Relaxed surfaces of Cu2CdSiSe2S2 (C2)

Miller indices refer to the conventional cell with roughly a = 12.0 Å, b = 5.6 Å, c = 5.6 Å, beta = 117.0°. A slab's termination, or an adsorbate's site, needn't be the most stable one. Unless it was free, the lattice is the bulk crystal's, which may come from another functional.

A (100) slab with H added as an adsorbate (2 Cd, 4 Cu, 1 H, 4 S, 4 Se and 2 Si atoms, net moment 1 μB), relaxed in r2SCAN with the first 11 atoms held:
17
Lattice="5.5883 0 0 0 5.6001 0 0 0 24.9507" pbc="T T F"
Cu 0.063 0.105 7.038
Se 4.296 1.891 7.069
S 1.381 4.052 7.246
Cd 2.799 0.218 8.535
Si 0.078 2.989 8.582
S 1.219 1.733 9.923
Se 4.357 4.23 10.009
Cu 5.534 0.376 11.245
Cu 2.74 2.845 11.206
Se 1.563 4.592 12.442
S 4.013 1.488 12.527
Si 2.863 0.236 13.861
Cd 5.585 3.017 13.922
S 4.169 4.783 15.185
Se 1.494 1.341 15.353
Cu 3.128 2.927 15.683
H 4.178 2.268 16.572

A (100) slab with H added as an adsorbate (2 Cd, 4 Cu, 1 H, 4 S, 4 Se and 2 Si atoms, net moment 1 μB), relaxed in r2SCAN with the first 11 atoms held:
17
Lattice="5.5883 0 0 0 5.6001 0 0 0 24.9507" pbc="T T F"
Cu 0.063 0.105 7.038
Se 4.296 1.891 7.069
S 1.381 4.052 7.246
Cd 2.799 0.218 8.535
Si 0.078 2.989 8.582
S 1.219 1.733 9.923
Se 4.357 4.23 10.009
Cu 5.534 0.376 11.245
Cu 2.74 2.845 11.206
Se 1.563 4.592 12.442
S 4.013 1.488 12.527
Si 2.936 0.18 13.904
Cd 0.095 2.923 13.994
Cu 3.149 3.717 14.971
Se 1.952 1.614 15.381
S 4.934 4.036 16.24
H 4.938 2.87 16.916

A (100) slab with H added as an adsorbate (2 Cd, 4 Cu, 1 H, 4 S, 4 Se and 2 Si atoms, net moment 1 μB), relaxed in r2SCAN with the first 11 atoms held:
17
Lattice="5.5883 0 0 0 5.6001 0 0 0 24.9507" pbc="T T F"
Cu 0.063 0.105 7.038
Se 4.296 1.891 7.069
S 1.381 4.052 7.246
Cd 2.799 0.218 8.535
Si 0.078 2.989 8.582
S 1.219 1.733 9.923
Se 4.357 4.23 10.009
Cu 5.534 0.376 11.245
Cu 2.74 2.845 11.206
Se 1.563 4.592 12.442
S 4.013 1.488 12.527
Si 2.789 0.311 13.926
Cd 5.486 3.139 13.971
Cu 2.536 2.436 14.937
S 3.675 4.459 15.224
Se 0.678 1.978 16.289
H 0.604 3.273 16.989

A (100) slab (2 Cd, 4 Cu, 4 S, 4 Se and 2 Si atoms), relaxed in r2SCAN with the first 11 atoms held:
16
Lattice="5.5883 0 0 0 5.6001 0 0 0 24.9507" pbc="T T F"
Cu 0.063 0.105 7.038
Se 4.296 1.891 7.069
S 1.381 4.052 7.246
Cd 2.799 0.218 8.535
Si 0.078 2.989 8.582
S 1.219 1.733 9.923
Se 4.357 4.23 10.009
Cu 5.534 0.376 11.245
Cu 2.74 2.845 11.206
Se 1.563 4.592 12.442
S 4.013 1.488 12.527
Si 2.871 0.233 13.868
Cd 0.007 3.004 13.92
S 4.175 4.772 15.205
Se 1.503 1.331 15.384
Cu 2.858 3.119 15.412

A (100) slab with H added as an adsorbate (2 Cd, 4 Cu, 1 H, 4 S, 4 Se and 2 Si atoms, net moment 1 μB), relaxed in HSE06+D4 with the first 11 atoms held:
17
Lattice="5.5883 0 0 0 5.6001 0 0 0 24.9507" pbc="T T F"
Cu 0.063 0.105 7.038
Se 4.296 1.891 7.069
S 1.381 4.052 7.246
Cd 2.799 0.218 8.535
Si 0.078 2.989 8.582
S 1.219 1.733 9.923
Se 4.357 4.23 10.009
Cu 5.534 0.376 11.245
Cu 2.74 2.845 11.206
Se 1.563 4.592 12.442
S 4.013 1.488 12.527
Si 2.865 0.233 13.834
Cd 0.008 3.01 13.875
S 4.187 4.787 15.13
Se 1.488 1.325 15.312
Cu 3.106 2.944 15.646
H 4.226 2.256 16.435

A (100) slab (2 Cd, 4 Cu, 4 S, 4 Se and 2 Si atoms), relaxed in HSE06+D4 with the first 11 atoms held:
16
Lattice="5.5883 0 0 0 5.6001 0 0 0 24.9507" pbc="T T F"
Cu 0.063 0.105 7.038
Se 4.296 1.891 7.069
S 1.381 4.052 7.246
Cd 2.799 0.218 8.535
Si 0.078 2.989 8.582
S 1.219 1.733 9.923
Se 4.357 4.23 10.009
Cu 5.534 0.376 11.245
Cu 2.74 2.845 11.206
Se 1.563 4.592 12.442
S 4.013 1.488 12.527
Si 2.869 0.234 13.842
Cd 0 3.008 13.87
S 4.177 4.771 15.154
Se 1.48 1.317 15.323
Cu 2.844 3.113 15.402

A (100) slab (3 Cd, 6 Cu, 6 S, 6 Se and 3 Si atoms), relaxed in r2SCAN+rVV10:
24
Lattice="5.5704 0 0 0 5.5754 0 0 0 30.1291" pbc="T T F"
Cu 0.07 0.115 8.275
Se 4.279 1.897 8.294
S 1.394 4.042 8.467
Cd 2.803 0.224 9.767
Si 0.088 2.985 9.801
S 1.23 1.735 11.143
Se 4.354 4.218 11.235
Cu 5.534 0.379 12.448
Cu 2.743 2.838 12.424
Se 1.567 4.585 13.647
S 4.024 1.48 13.731
Si 2.858 0.258 15.065
Cd 5.534 3.046 15.065
S 4.024 4.612 16.398
Se 1.567 1.507 16.482
Cu 5.534 0.138 17.682
Cu 2.743 3.253 17.705
Se 4.354 1.873 18.894
S 1.23 4.357 18.986
Si 0.088 3.107 20.328
Cd 2.803 0.292 20.362
S 1.394 2.05 21.662
Se 4.279 4.195 21.835
Cu 0.07 0.401 21.854

A (100) slab (4 Cd, 8 Cu, 8 S, 8 Se and 4 Si atoms), relaxed in r2SCAN+rVV10 with the first 10 atoms held:
32
Lattice="5.5704 0 0 0 5.5754 0 0 0 35.3778" pbc="T T F"
Si 2.877 0.258 15.065
Cd 5.542 3.046 15.065
S 4.047 4.621 16.4
Se 1.585 1.513 16.477
Cu 5.56 0.142 17.687
Cu 2.775 3.248 17.69
Se 4.37 1.878 18.901
S 1.262 4.344 18.978
Cd 2.756 0.344 20.313
Si 0.092 3.132 20.313
Cu 0.091 0.104 8.286
Se 4.305 1.889 8.291
S 1.42 4.033 8.468
Cd 2.825 0.219 9.766
Si 0.11 2.979 9.8
S 1.25 1.728 11.143
Se 4.376 4.214 11.234
Cu 5.554 0.374 12.449
Cu 2.76 2.838 12.422
S 4.04 1.477 13.726
Se 1.586 4.579 13.651
S 1.255 1.914 21.652
Se 4.372 4.387 21.727
Cu 2.769 3.016 22.929
Cu 5.545 0.553 22.956
Se 1.59 4.751 24.144
S 4.035 1.662 24.235
Si 2.895 0.411 25.578
Cd 0.04 3.171 25.612
S 4.205 4.932 26.91
Se 1.52 1.501 27.086
Cu 2.876 3.286 27.092

A (11-2) slab (5 Cd, 10 Cu, 10 S, 10 Se and 5 Si atoms), relaxed in r2SCAN+rVV10 with the first 13 atoms held:
40
Lattice="6.5272 0 0 0.5342 10.2634 0 0 0 26.0111" pbc="T T F"
Cd 5.396 0.742 11.044
S 6.713 5.115 11.159
Cu 4.564 4.467 11.521
S 5.714 8.675 12.057
Si 3.639 8.175 12.313
Se 4.314 2.405 12.78
Cu 2.093 1.457 13.016
Se 3.704 6.046 13.151
Cd 1.245 5.153 13.477
S 2.563 9.526 13.592
Cu 6.941 8.878 13.955
S 1.029 2.823 14.49
Si 5.482 2.322 14.747
S 0.937 0.104 6.948
Se 6.634 3.811 7.848
Se 6.287 7.373 8.034
Si 6.456 9.616 8.002
S 4.268 0.501 8.713
Cu 4.767 2.652 8.694
Cu 2.343 10.208 8.992
Cd 4.169 6.477 9.237
S 3.32 4.147 9.582
Si 1.163 3.745 9.767
Se 2.486 8.175 10.337
Cu 6.691 7.293 10.468
Se 1.331 1.625 10.728
Se 6.721 6.803 15.232
Se 5.377 0.172 15.54
Cu 4.531 5.832 15.484
Cd 3.298 9.905 16.042
S 4.524 3.64 16.147
Cu 2.352 3.027 16.442
S 3.319 7.371 16.667
Si 1.318 6.768 17.255
Cu 0.72 10.173 17.461
Cd 6.467 2.835 17.646
Cu 5.022 7.658 17.9
Se 2.053 1.16 18.06
Se 1.634 4.762 18.22
S 0.45 8.191 18.584

A (31-1) slab (4 Cd, 8 Cu, 8 S, 8 Se and 4 Si atoms), relaxed in r2SCAN+rVV10 with the first 11 atoms held:
32
Lattice="6.6003 0 0 -0.0769 7.8809 0 0 0 26.8087" pbc="T T F"
Cd 5.941 1.999 11.134
Cu 2.7 3.871 11.233
Si 5.954 6.025 11.202
S 5.913 5.994 13.351
Se 2.905 0.315 13.458
S 2.809 3.799 13.503
Se 6.167 2.057 13.76
Cu 4.948 4.114 14.19
Si 1.781 2.105 14.336
Cd 1.691 5.959 14.268
Cu 5.051 7.831 14.367
Se 4.63 0.281 7.032
Se 1.418 1.976 7.125
S 4.547 3.683 7.14
Si 3.489 2.034 8.028
Cd 4.005 5.895 8.093
Cu 6.494 3.387 8.19
Cu 6.591 0.564 8.341
S 3.537 2.033 10.197
Se 0.503 4.254 10.29
S 0.401 7.717 10.369
Se 3.732 5.986 10.671
Cu 2.603 0.179 11.058
S 1.747 2.073 16.498
Se 5.202 4.32 16.606
S 5.169 7.73 16.613
Cu 0.804 0.098 16.851
Cu 0.889 4.059 16.873
Cd 4.214 2.023 17.047
Se 2.01 6.061 16.957
Si 4.209 6.117 17.786
S 4.372 6.213 19.735

A (110) slab (6 Cd, 12 Cu, 12 S, 12 Se and 6 Si atoms), relaxed in r2SCAN+rVV10 with the first 18 atoms held:
48
Lattice="6.6003 0 0 1.7454 10.0383 0 0 0 29.1416" pbc="T T F"
Cd 0.659 3.32 12.111
Cd 4.832 8.339 12.111
Se 6.123 1.067 12.874
Se 3.696 6.086 12.874
Cu 3.9 1.92 13.357
Cu 1.473 6.939 13.357
Se 7.034 4.914 14.198
Se 4.607 9.933 14.198
Si 0.647 0.217 14.677
Si 4.82 5.236 14.677
S 3.792 3.393 15.085
S 7.965 8.412 15.085
Cu 1.652 3.576 15.818
Cu 5.825 8.595 15.818
S 0.687 1.583 16.337
S 4.86 6.603 16.337
Cd 4.909 2.183 17.031
Cd 2.481 7.202 17.031
Se 1.655 1.704 7.789
Se 6.299 7.455 7.906
Cd 1.736 9.281 8.116
Cu 6.729 2.942 9
Se 2.789 5.915 8.974
Cu 4.173 7.825 8.973
Se 5.078 1.171 9.209
Si 2.855 1.323 9.7
Si 7.285 6.429 9.688
S 6.141 4.658 10.185
S 3.609 9.53 10.314
Cu 3.908 4.804 10.787
Cu 7.971 9.809 10.849
S 3.005 2.74 11.35
S 7.235 7.741 11.416
Se 1.265 4.997 17.719
Se 5.572 9.929 17.861
Cu 1.573 0.809 18.304
Cu 5.672 5.877 18.355
Se 4.544 3.797 19.087
Se 2.372 8.78 19.15
Si 2.325 4.323 19.633
Si 6.729 8.927 19.638
S 1.182 2.446 19.947
S 5.809 7.143 20.213
Cu 5.576 2.122 20.335
Cu 3.609 7.043 20.258
Cd 2.98 1.11 20.722
S 2.37 5.501 21.284
S 5.081 0.206 21.385

A (210) slab (6 Cd, 12 Cu, 12 S, 12 Se and 6 Si atoms), relaxed in r2SCAN+rVV10 with the first 16 atoms held:
48
Lattice="5.5754 0 0 0.1721 15.3072 0 0 0 24.2417" pbc="T T F"
S 4.172 1.311 11.01
S 4.621 12.823 11.044
Cu 2.844 6.978 11.109
Cd 3.046 10.819 11.097
Cu 3.248 14.633 11.111
Si 2.96 3.078 11.18
Se 4.579 8.676 11.176
Se 4.214 4.987 11.322
S 1.471 6.937 12.92
Cd 0.172 1.139 13.007
S 1.748 3.142 12.954
Cu 0.374 4.953 13.021
Cu 0.142 12.604 13.019
Si 0.258 8.705 13.09
Se 1.878 14.303 13.086
Se 1.513 10.613 13.232
S 4.606 1.606 6.933
S 4.165 5.396 7.201
Se 4.259 8.992 7.152
Se 4.642 12.707 7.305
Cd 3.463 15.046 7.738
Cu 3.589 3.333 7.774
Si 3.352 7.154 7.941
Cu 3.243 10.947 7.986
Cu 5.309 1.366 9.032
Cu 0.157 8.992 9.059
Cd 0.197 5.027 9.179
S 1.655 7.216 9.168
S 1.395 10.911 9.151
Si 0.25 12.746 9.233
Se 1.726 2.954 9.265
Se 1.458 14.687 9.401
S 4.287 12.533 14.832
S 4.662 8.843 14.878
Se 4.494 4.598 14.964
Cd 3.053 6.937 14.979
Si 3.108 14.328 15.032
Se 4.129 0.997 15.117
Cu 2.56 2.948 15.108
Cu 3.034 10.572 15.194
Si 0.778 4.525 16.207
Cu 0.584 0.904 16.285
Cu 0.778 8.528 16.322
Cd 0.71 12.128 16.36
S 1.917 14.366 16.769
S 1.475 2.776 17.072
Se 1.562 6.42 17.103
Se 2.017 10.205 17.316

A (021) slab (5 Cd, 10 Cu, 10 S, 10 Se and 5 Si atoms), relaxed in r2SCAN+rVV10 with the first 15 atoms held:
40
Lattice="6.6003 0 0 -0.6052 10.171 0 0 0 26.1584" pbc="T T F"
Cd 4.909 7.849 10.991
S 6.219 3.574 11.13
Cu 4.08 4.089 11.684
Se 5.289 0.083 12.046
Si 3.074 0.597 12.31
Se 3.773 6.247 12.749
Cu 1.55 7.227 12.759
S 3.115 2.596 13.101
Cd 0.736 3.457 13.419
S 1.441 9.352 13.558
Cu 5.902 9.867 14.112
Se 0.511 5.862 14.475
Si 4.897 6.376 14.738
Se 6.2 1.854 15.177
Cu 3.977 2.834 15.187
Se 0.431 8.684 6.834
Se 6.153 4.918 7.818
S 5.761 1.336 8.046
Si 5.378 9.418 8.002
Cu 4.354 6.179 8.583
S 3.733 8.266 8.694
Cu 1.072 8.609 9.093
Cd 3.692 2.18 9.153
Se 2.844 4.586 9.568
Si 0.551 5.003 9.766
Se 1.98 0.551 10.304
Cu 6.288 1.462 10.277
S 0.695 6.996 10.678
S 4.816 8.378 15.517
Cd 2.269 8.856 15.977
S 4.084 4.926 16.113
Se 2.857 1.296 16.64
Si 0.708 1.89 17.229
Cu 2.236 5.35 17.209
Cu -0.435 8.582 17.277
Cd 6.189 5.692 17.372
Cu 4.571 0.9 18.02
Se 1.49 7.483 18.086
S 0.938 3.736 18.252
S 6.563 0.368 18.524

A (101) slab (6 Cd, 12 Cu, 12 S, 12 Se and 6 Si atoms), relaxed in r2SCAN+rVV10:
48
Lattice="5.5704 0 0 0 15.1896 0 0 0 24.2676" pbc="T T F"
Se 1.709 11.502 6.918
S 1.193 4.115 7.065
S 1.343 7.646 7.221
Se 1.526 0.505 7.302
Cu 0.639 9.659 7.801
Cd 0.309 13.39 7.83
Cu 0.164 2.339 7.957
Si 0.562 5.864 7.969
Cu 2.363 4.201 8.99
S 3.858 2.344 9.117
Cu 2.486 11.94 9.121
Si 2.764 0.473 9.188
Se 4.271 5.878 9.223
Cd 2.826 8.184 9.254
Se 4.391 10.232 9.283
S 3.903 13.835 9.368
Cu 5.473 13.752 11.029
Se 1.511 0.394 11.126
Cd 5.468 2.462 11.114
S 1.248 11.881 11.065
Se 1.495 4.597 11.215
Si 0.068 10.096 11.189
Cu 5.427 6.423 11.294
S 1.193 8.26 11.259
S 3.978 6.309 13.008
Cu 2.641 8.146 12.973
Si 2.853 4.473 13.079
Se 4.28 9.971 13.053
Se 4.296 14.174 13.141
Cu 2.687 0.817 13.238
S 4.034 2.687 13.203
Cd 2.683 12.107 13.154
S 1.118 0.733 14.899
Se 1.606 4.337 14.985
Cd 0.041 6.385 15.014
Se 1.486 8.691 15.045
Cu 5.271 2.628 15.146
Si 5.549 14.096 15.079
S 1.072 12.224 15.151
Cu 5.149 10.368 15.278
Si 3.347 8.704 16.299
Cu 2.949 12.229 16.311
Cd 3.094 1.179 16.437
Cu 3.424 4.91 16.467
S 4.128 6.922 17.047
Se 4.311 14.063 16.966
S 3.978 10.454 17.202
Se 4.494 3.067 17.35

A (22-1) slab (5 Cd, 10 Cu, 10 S, 10 Se and 5 Si atoms), relaxed in r2SCAN+rVV10 with the first 14 atoms held:
40
Lattice="6.5272 0 0 0.4649 10.3188 0 0 0 26.0685" pbc="T T F"
S 4.801 8.162 10.885
Si 3.57 3.65 11.445
S 5.645 4.186 11.618
Cu 4.865 10.12 12.03
Se 0.094 0.638 12.534
Cd 5.861 6.549 12.55
Se 1.792 7.41 12.951
Cu 0.345 2.986 13.103
S 2.493 3.701 13.305
Si 1.727 9.508 13.865
S 3.802 10.043 14.038
Cu 2.558 5.659 14.451
Cd 3.553 2.087 14.971
Se 4.779 6.496 14.954
Se 4.967 9.617 7.455
Se 6.2 6.156 7.963
S 6.565 2.568 8.117
Cu 2.942 9.034 8.232
Cd 4.506 4.197 8.417
Cu 4.813 1.373 8.665
Si 5.834 8.139 8.963
S 1.289 8.825 9.522
Cu 0.343 4.269 9.653
Cd 0.852 1.077 9.985
Se 2.551 5.076 9.968
Se 3.45 1.521 10.576
Cu 2.682 7.438 10.65
Se 6.017 2.939 15.354
Cu 4.894 8.827 15.695
S 0.644 9.485 15.724
Si 5.85 5.011 16.401
S 1.471 5.481 16.504
Cd 2.212 7.841 16.842
Cu 6.461 1.1 16.951
Se 2.398 1.842 17.376
Cu 3.019 4.113 17.402
Si 4.151 0.535 18.018
Se 4.351 8.624 18.08
S 4.876 5.034 18.196
S 5.723 1.251 19.054
